Relaxed structures from a DFT study of Zr in place of Hf at the 180° domain wall on (010) in polar orthorhombic (Pca21) HfO2

They can include metastable forms and reference structures, such as a clean host or a free molecule. Learned potentials proposed many of the starting structures, and made any amorphous part.

The defect with the wall at one place (Hf71O144Zr), relaxed in r2SCAN+rVV10:
216
Lattice="5.0433 5.2312 0 -5.0433 5.2312 0 -0.0006 0.0002 45.3435" pbc="T T T"
O -1.306 1.55 0.005
O 1.216 3.766 0.005
O -1.305 4.083 0.005
O 3.738 4.083 0.005
O -3.828 6.299 0.005
O 1.216 6.299 0.005
O -1.306 6.781 0.005
O 1.217 8.997 0.005
Hf 0.032 2.526 1.22
Hf -2.49 5.322 1.22
Hf 2.554 5.322 1.22
Hf 0.032 7.758 1.22
O 1.756 1.891 2.241
O -0.766 5.958 2.241
O 4.278 5.958 2.241
O 1.756 7.122 2.241
O -0.839 3.375 2.833
O -3.361 4.473 2.833
O 1.682 4.473 2.833
O -0.839 8.606 2.833
Hf -2.569 2.768 3.888
Hf 2.474 2.768 3.888
Hf -0.047 5.08 3.888
Hf -0.048 10.312 3.888
O -1.293 1.415 4.874
O -3.815 6.433 4.874
O 1.228 6.433 4.874
O -1.293 6.646 4.874
O 1.228 3.826 5.249
O -1.294 4.021 5.248
O 3.749 4.021 5.248
O 1.228 9.057 5.249
Hf -0.033 2.452 6.235
Hf -2.554 5.395 6.235
Hf 2.489 5.395 6.235
Hf -0.033 7.683 6.235
O 1.79 1.924 7.218
O -0.732 5.923 7.218
O 4.312 5.923 7.218
O 1.79 7.156 7.218
O -0.739 3.309 7.931
O -3.26 4.538 7.931
O 1.783 4.538 7.931
O -0.739 8.54 7.931
Hf -2.564 2.784 8.917
Hf 2.48 2.784 8.917
Hf -0.042 5.063 8.917
Hf -0.042 10.294 8.917
O -1.301 1.392 9.882
O -3.822 6.455 9.882
O 1.221 6.454 9.882
O -1.301 6.623 9.882
O 1.221 3.839 10.286
O -1.301 4.007 10.286
O 3.743 4.007 10.286
O 1.221 9.071 10.286
Hf -0.041 2.446 11.25
Hf -2.563 5.401 11.25
Hf 2.48 5.401 11.251
Hf -0.041 7.677 11.25
O 1.791 1.927 12.231
O -0.731 5.919 12.231
O 4.312 5.919 12.231
O 1.791 7.159 12.231
O -0.731 3.303 12.954
O -3.253 4.543 12.954
O 1.79 4.543 12.954
O -0.731 8.534 12.955
Hf -2.564 2.785 13.935
Hf 2.479 2.785 13.935
Hf -0.042 5.061 13.935
Hf -0.042 10.292 13.934
O -1.303 1.391 14.9
O -3.824 6.455 14.9
O 1.219 6.455 14.9
O -1.303 6.622 14.9
O 1.219 3.838 15.304
O -1.302 4.008 15.303
O 3.741 4.007 15.303
O 1.219 9.069 15.304
Hf -0.045 2.446 16.268
Hf -2.566 5.399 16.269
Hf 2.478 5.399 16.268
Hf -0.044 7.678 16.268
O 1.779 1.921 17.256
O -0.742 5.925 17.256
O 4.302 5.923 17.255
O 1.78 7.153 17.255
O -0.737 3.306 17.967
O -3.256 4.54 17.969
O 1.786 4.539 17.968
O -0.734 8.537 17.968
Hf -0.037 5.065 18.949
Hf -2.559 2.778 18.95
Hf 2.487 2.778 18.95
Hf -0.037 10.298 18.952
O -1.299 1.405 19.934
O -3.819 6.441 19.943
O 1.222 6.44 19.935
O -1.3 6.635 19.939
O 1.224 3.811 20.311
O -1.297 4.028 20.313
O 3.745 4.029 20.309
O 1.225 9.047 20.313
Hf -0.054 2.463 21.298
Hf -2.572 5.381 21.297
Hf 2.464 5.379 21.294
Hf -0.051 7.693 21.299
O 4.187 5.987 22.343
O 1.659 1.835 22.378
O -0.845 5.985 22.352
O 1.674 7.081 22.357
O -3.278 4.49 22.945
O 1.749 4.497 22.94
O -0.778 8.566 22.94
O -0.766 3.332 22.952
Hf -2.494 2.703 23.972
Hf 2.555 2.708 23.97
Hf 0.031 5.14 23.967
Zr 0.039 10.393 23.964
O -1.309 1.474 25.199
O 1.218 3.689 25.185
O -1.304 4.165 25.186
O 3.74 4.166 25.184
O -3.822 6.392 25.211
O 1.219 6.381 25.177
O -1.301 6.699 25.182
O 1.222 8.915 25.193
Hf -0.115 2.712 26.406
Hf -2.638 5.139 26.408
Hf 2.404 5.147 26.401
Hf -0.122 7.941 26.402
O -1.839 3.347 27.429
O 3.197 3.346 27.422
O 0.679 4.512 27.422
O 0.678 9.741 27.426
O 0.747 1.864 28.024
O -1.769 5.996 28.017
O 3.272 5.992 28.018
O 0.753 7.092 28.013
Hf -0.04 0.156 29.073
Hf -0.04 5.387 29.071
Hf -2.562 7.7 29.073
Hf 2.482 7.699 29.072
O 1.206 3.822 30.058
O -1.315 4.034 30.059
O 3.727 4.033 30.058
O 1.206 9.052 30.059
O -1.316 1.409 30.434
O -3.836 6.446 30.434
O 1.206 6.445 30.431
O -1.315 6.641 30.432
Hf -0.055 2.784 31.419
Hf -2.576 5.071 31.419
Hf 2.467 5.071 31.419
Hf -0.055 8.014 31.419
O -1.877 3.311 32.403
O 3.166 3.311 32.403
O 0.644 4.543 32.403
O 0.644 9.774 32.403
O 0.649 1.926 33.115
O -1.871 5.928 33.114
O 3.171 5.928 33.115
O 0.65 7.157 33.114
Hf -0.048 0.171 34.101
Hf -0.048 5.402 34.101
Hf -2.569 7.682 34.1
Hf 2.474 7.682 34.101
O 1.211 3.841 35.068
O -1.311 4.012 35.068
O 3.733 4.012 35.068
O 1.211 9.072 35.068
O -1.311 1.397 35.469
O -3.833 6.456 35.469
O 1.211 6.456 35.469
O -1.311 6.628 35.469
Hf -0.048 2.786 36.436
Hf -2.57 5.066 36.435
Hf 2.474 5.066 36.435
Hf -0.048 8.018 36.435
O -1.872 3.312 37.423
O 3.171 3.312 37.423
O 0.65 4.54 37.423
O 0.65 9.771 37.423
O 0.643 1.926 38.134
O -1.879 5.926 38.134
O 3.165 5.926 38.134
O 0.643 7.157 38.134
Hf -0.057 0.166 39.117
Hf -0.057 5.397 39.117
Hf -2.579 7.685 39.117
Hf 2.465 7.685 39.117
O 1.204 3.828 40.105
O -1.317 4.024 40.105
O 3.726 4.023 40.105
O 1.204 9.059 40.105
O -1.319 1.417 40.478
O -3.84 6.434 40.478
O 1.203 6.434 40.478
O -1.319 6.648 40.478
Hf -0.042 2.769 41.464
Hf -2.564 5.082 41.464
Hf 2.479 5.082 41.464
Hf -0.042 8 41.464
O -1.771 3.377 42.521
O -4.293 4.473 42.521
O 0.75 4.473 42.52
O -1.771 8.608 42.521
O 0.675 1.891 43.112
O -1.846 5.959 43.112
O 3.197 5.959 43.112
O 0.676 7.123 43.112
Hf 2.399 2.527 44.132
Hf -0.122 5.323 44.132
Hf 4.921 5.323 44.132
Hf 2.399 7.758 44.132

The defect with the wall at one place (Hf71O144Zr), relaxed in r2SCAN+rVV10:
216
Lattice="5.0433 5.2312 0 -5.0433 5.2312 0 -0.0006 0.0002 45.3435" pbc="T T T"
O -1.307 1.55 0.004
O 1.215 3.766 0.005
O -1.306 4.083 0.006
O 3.737 4.083 0.006
O -3.828 6.299 0.005
O 1.215 6.299 0.005
O -1.307 6.781 0.005
O 1.215 8.997 0.004
Hf 0.031 2.526 1.22
Hf -2.49 5.323 1.221
Hf 2.553 5.323 1.221
Hf 0.031 7.758 1.22
O 1.755 1.892 2.24
O -0.767 5.959 2.241
O 4.277 5.959 2.241
O 1.755 7.123 2.241
O -0.84 3.376 2.833
O -3.362 4.474 2.833
O 1.681 4.474 2.833
O -0.84 8.607 2.833
Hf -2.57 2.768 3.888
Hf 2.473 2.768 3.888
Hf -0.048 5.081 3.888
Hf -0.048 10.312 3.889
O -1.294 1.416 4.874
O -3.816 6.434 4.874
O 1.228 6.434 4.874
O -1.294 6.647 4.874
O 1.227 3.827 5.249
O -1.295 4.022 5.249
O 3.749 4.023 5.249
O 1.227 9.059 5.249
Hf -0.034 2.453 6.235
Hf -2.555 5.397 6.235
Hf 2.488 5.397 6.235
Hf -0.034 7.684 6.235
O 1.79 1.926 7.218
O -0.732 5.924 7.218
O 4.311 5.924 7.218
O 1.79 7.157 7.218
O -0.739 3.31 7.931
O -3.261 4.54 7.931
O 1.783 4.54 7.931
O -0.739 8.541 7.931
Hf -2.564 2.786 8.917
Hf 2.479 2.786 8.917
Hf -0.042 5.064 8.917
Hf -0.042 10.295 8.917
O -1.301 1.393 9.882
O -3.823 6.456 9.882
O 1.22 6.456 9.882
O -1.301 6.625 9.882
O 1.221 3.841 10.286
O -1.301 4.008 10.286
O 3.742 4.008 10.286
O 1.221 9.072 10.286
Hf -0.041 2.447 11.25
Hf -2.563 5.402 11.25
Hf 2.48 5.402 11.25
Hf -0.041 7.678 11.25
O 1.792 1.93 12.23
O -0.73 5.92 12.23
O 4.314 5.92 12.23
O 1.792 7.161 12.231
O -0.73 3.304 12.955
O -3.252 4.545 12.955
O 1.791 4.545 12.955
O -0.73 8.535 12.955
Hf -2.564 2.787 13.935
Hf 2.479 2.787 13.935
Hf -0.042 5.062 13.935
Hf -0.042 10.293 13.934
O -1.302 1.391 14.898
O -3.824 6.458 14.897
O 1.219 6.458 14.898
O -1.302 6.623 14.898
O 1.22 3.842 15.304
O -1.302 4.007 15.304
O 3.741 4.007 15.304
O 1.22 9.074 15.304
Hf -0.043 2.446 16.267
Hf -2.564 5.403 16.267
Hf 2.479 5.403 16.267
Hf -0.043 7.678 16.267
O 1.791 1.93 17.247
O -0.731 5.92 17.247
O 4.313 5.919 17.247
O 1.791 7.161 17.247
O -0.731 3.304 17.971
O -3.252 4.546 17.972
O 1.791 4.545 17.972
O -0.73 8.535 17.972
Hf -2.564 2.787 18.951
Hf 2.48 2.787 18.951
Hf -0.042 5.062 18.95
Hf -0.043 10.294 18.953
O -1.303 1.392 19.913
O -3.824 6.458 19.918
O 1.218 6.457 19.915
O -1.303 6.623 19.917
O 1.22 3.839 20.32
O -1.302 4.008 20.32
O 3.741 4.008 20.32
O 1.22 9.072 20.322
Hf -0.044 2.45 21.284
Hf -2.563 5.401 21.285
Hf 2.474 5.4 21.284
Hf -0.042 7.677 21.286
O 1.775 1.916 22.28
O -0.736 5.921 22.27
O 4.298 5.924 22.262
O 1.782 7.153 22.274
O -0.726 3.302 22.989
O -3.239 4.534 22.985
O 1.794 4.539 22.986
O -0.737 8.53 22.983
Hf -2.553 2.781 23.972
Hf 2.489 2.779 23.973
Hf -0.031 5.068 23.97
Zr -0.035 10.307 23.966
O -1.296 1.415 24.97
O -3.808 6.447 24.97
O 1.23 6.441 24.958
O -1.29 6.637 24.957
O 1.23 3.819 25.333
O -1.289 4.034 25.332
O 3.748 4.026 25.338
O 1.236 9.044 25.339
Hf -0.044 2.469 26.324
Hf -2.565 5.382 26.323
Hf 2.475 5.385 26.322
Hf -0.046 7.696 26.32
O 1.682 1.856 27.383
O -0.837 5.992 27.376
O 4.204 5.992 27.379
O 1.681 7.087 27.379
O -0.766 3.344 27.969
O -3.285 4.506 27.97
O 1.756 4.505 27.968
O -0.763 8.574 27.968
Hf -2.489 2.706 28.99
Hf 2.556 2.708 28.99
Hf 0.033 5.143 28.99
Hf 0.034 10.374 28.989
O -1.304 1.468 30.206
O 1.218 3.684 30.206
O -1.304 4.166 30.206
O 3.74 4.167 30.206
O -3.825 6.382 30.207
O 1.219 6.382 30.205
O -1.303 6.699 30.204
O 1.218 8.914 30.207
Hf -0.12 2.707 31.421
Hf -2.642 5.142 31.422
Hf 2.401 5.143 31.421
Hf -0.121 7.939 31.422
O -1.843 3.343 32.443
O 3.199 3.343 32.443
O 0.679 4.506 32.443
O 0.678 9.737 32.443
O 0.751 1.857 33.034
O -1.771 5.992 33.033
O 3.272 5.992 33.034
O 0.751 7.088 33.033
Hf -0.043 0.152 34.089
Hf -0.043 5.383 34.089
Hf -2.565 7.697 34.089
Hf 2.479 7.697 34.089
O 1.202 3.816 35.078
O -1.319 4.033 35.078
O 3.724 4.033 35.078
O 1.202 9.047 35.078
O -1.319 1.409 35.449
O -3.841 6.44 35.449
O 1.203 6.44 35.449
O -1.319 6.64 35.448
Hf -0.057 2.779 36.437
Hf -2.579 5.07 36.437
Hf 2.465 5.07 36.437
Hf -0.057 8.01 36.437
O -1.871 3.314 37.428
O 3.173 3.314 37.428
O 0.651 4.534 37.428
O 0.651 9.765 37.428
O 0.651 1.919 38.127
O -1.871 5.93 38.127
O 3.172 5.93 38.127
O 0.651 7.15 38.127
Hf -0.058 0.163 39.117
Hf -0.058 5.394 39.117
Hf -2.579 7.686 39.117
Hf 2.464 7.686 39.117
O 1.202 3.824 40.106
O -1.32 4.024 40.106
O 3.724 4.024 40.106
O 1.202 9.055 40.106
O -1.321 1.417 40.477
O -3.842 6.431 40.477
O 1.201 6.431 40.477
O -1.321 6.648 40.477
Hf -0.044 2.767 41.465
Hf -2.566 5.082 41.465
Hf 2.477 5.081 41.465
Hf -0.044 7.998 41.465
O -1.772 3.377 42.522
O -4.293 4.471 42.522
O 0.75 4.471 42.522
O -1.771 8.608 42.522
O 0.676 1.889 43.111
O -1.846 5.958 43.111
O 3.198 5.959 43.111
O 0.676 7.12 43.111
Hf 2.398 2.526 44.132
Hf -0.123 5.322 44.133
Hf 4.92 5.322 44.133
Hf 2.398 7.758 44.132
